Relaxed surfaces of Be3Se2S (Cmc21)

Miller indices refer to the conventional cell with roughly a = 10.7 Å, b = 6.2 Å, c = 5.9 Å. A slab's termination, or an adsorbate's site, needn't be the most stable one. Unless it was free, the lattice is the bulk crystal's, which may come from another functional.

A (100) slab (12 Be, 4 S and 8 Se atoms), relaxed in r2SCAN+rVV10:
24
Lattice="5.8743 0 0 0 6.1659 0 0 0 22.7668" pbc="T T F"
Se 3.701 1.994 6.822
Se 0.764 4.172 6.822
Be 5.74 2.312 7.386
Be 2.803 3.854 7.386
Be 2.919 0.977 8.632
Be 5.856 5.189 8.632
S 0.765 1.005 8.701
S 3.702 5.161 8.701
Be 0.068 2.008 10.441
Be 3.005 4.158 10.441
Se 3.709 2.039 10.46
Se 0.772 4.127 10.46
Se 0.772 1.044 12.306
Be 3.005 1.075 12.326
Be 0.068 5.091 12.326
Se 3.709 5.122 12.306
S 3.702 2.078 14.066
Be 5.856 2.106 14.134
S 0.765 4.088 14.066
Be 2.919 4.06 14.134
Be 2.803 0.771 15.381
Be 5.74 5.395 15.381
Se 0.764 1.089 15.945
Se 3.701 5.077 15.945

A (110) slab (12 Be, 4 S and 8 Se atoms), relaxed in r2SCAN+rVV10 with the first 8 atoms held:
24
Lattice="5.8743 0 0 0 6.1681 0 0 0 22.8739" pbc="T T F"
Be 0.032 2.611 10.439
Se 0.742 0.504 10.529
Se 3.679 2.582 10.493
Be 2.969 0.475 10.583
Se 0.742 3.62 12.29
Be 2.969 3.681 12.293
S 3.672 5.667 12.313
Be 5.806 5.693 12.359
Se 0.727 0.494 6.816
S 3.681 2.599 6.941
Be 2.761 0.867 7.345
Be 5.624 2.31 7.405
Be 2.885 3.537 8.615
S 0.737 3.594 8.688
Be 0.051 5.61 8.654
Se 3.681 5.621 8.714
Be 2.888 0.449 14.065
S 0.734 0.501 14.067
Be 0.051 2.519 14.141
Se 3.683 2.542 14.073
Be 5.702 5.388 15.405
Be 2.752 3.88 15.492
Se 0.719 3.532 15.998
Se 3.666 5.742 15.954

A (310) slab (24 Be, 8 S and 16 Se atoms), relaxed in r2SCAN+rVV10:
48
Lattice="5.8743 0 0 0 10.681 0 0 0 24.3454" pbc="T T F"
Se 3.645 0.903 6.862
Se 3.654 7.986 6.899
S 3.677 4.477 7.009
Be 5.641 0.899 7.434
Be 5.575 4.527 7.527
Be 5.651 7.931 7.511
Se 0.787 2.71 8.013
Be 3.069 2.736 7.952
S 0.761 6.211 8.038
Be 2.968 6.176 7.962
Se 0.784 9.777 8.046
Be 3.071 9.795 8.036
Se 3.708 2.653 10.124
Be 0.054 6.232 10.072
Se 3.704 6.238 10.103
S 3.703 9.814 10.098
Be 0.056 2.609 10.175
Be 5.829 9.855 10.171
Be 2.912 0.82 11.084
S 0.772 0.871 11.118
Se 0.78 8.031 11.139
Be 3.012 8.092 11.09
Se 0.779 4.454 11.177
Be 3.013 4.453 11.228
Be 0.076 0.891 13.117
Se 3.716 0.89 13.168
S 3.709 4.473 13.227
Se 3.717 7.994 13.207
Be 5.849 4.524 13.262
Be 0.075 7.933 13.255
Se 0.77 2.692 14.221
Be 2.993 2.735 14.171
S 0.766 6.211 14.247
Be 2.891 6.17 14.174
Se 0.767 9.787 14.243
Be 2.991 9.794 14.273
Se 3.724 2.634 16.332
Be 0.133 6.23 16.309
Se 3.721 6.248 16.299
S 3.698 9.814 16.307
Be 0.132 2.608 16.393
Be 0.031 9.85 16.384
Be 2.638 0.818 16.819
Be 2.713 8.094 16.834
Be 2.704 4.445 16.912
S 0.74 0.867 17.336
Se 0.717 8.039 17.446
Se 0.708 4.441 17.484

A (010) slab (24 Be, 8 S and 16 Se atoms), relaxed in r2SCAN+rVV10:
48
Lattice="5.8743 0 0 0 10.6847 0 0 0 24.3325" pbc="T T F"
Se 0.718 3.573 6.895
Se 0.718 7.111 6.895
S 0.732 0 6.966
Be 2.628 0 7.449
Be 2.715 3.631 7.506
Be 2.715 7.054 7.506
Be 0.131 1.723 7.947
Be 0.131 8.962 7.947
Se 3.724 1.777 8.008
Be 0.035 5.342 8.037
Se 3.724 8.908 8.008
S 3.696 5.342 8.068
Se 0.77 1.767 10.12
S 0.763 5.342 10.067
Be 2.888 5.342 10.067
Se 0.77 8.918 10.12
Be 2.993 1.717 10.171
Be 2.993 8.968 10.171
Be 0.075 3.636 11.083
Se 3.717 3.582 11.132
Be 0.075 7.049 11.083
Se 3.717 7.102 11.132
S 3.709 0 11.154
Be 5.849 0 11.212
Be 2.912 0 13.121
S 0.772 0 13.178
Se 0.78 3.582 13.2
Be 3.012 3.636 13.25
Be 3.012 7.049 13.25
Se 0.78 7.102 13.2
Be 0.055 1.717 14.161
Se 3.707 1.767 14.213
Se 3.707 8.918 14.213
Be 0.055 8.968 14.161
S 3.7 5.342 14.265
Be 5.826 5.342 14.266
Se 0.787 1.777 16.324
S 0.759 5.342 16.264
Be 2.972 5.342 16.296
Se 0.787 8.908 16.324
Be 3.068 1.723 16.385
Be 3.068 8.962 16.385
Be 5.652 3.631 16.826
Be 5.652 7.054 16.826
Be 5.565 0 16.883
S 3.67 0 17.367
Se 3.655 3.573 17.437
Se 3.655 7.111 17.437
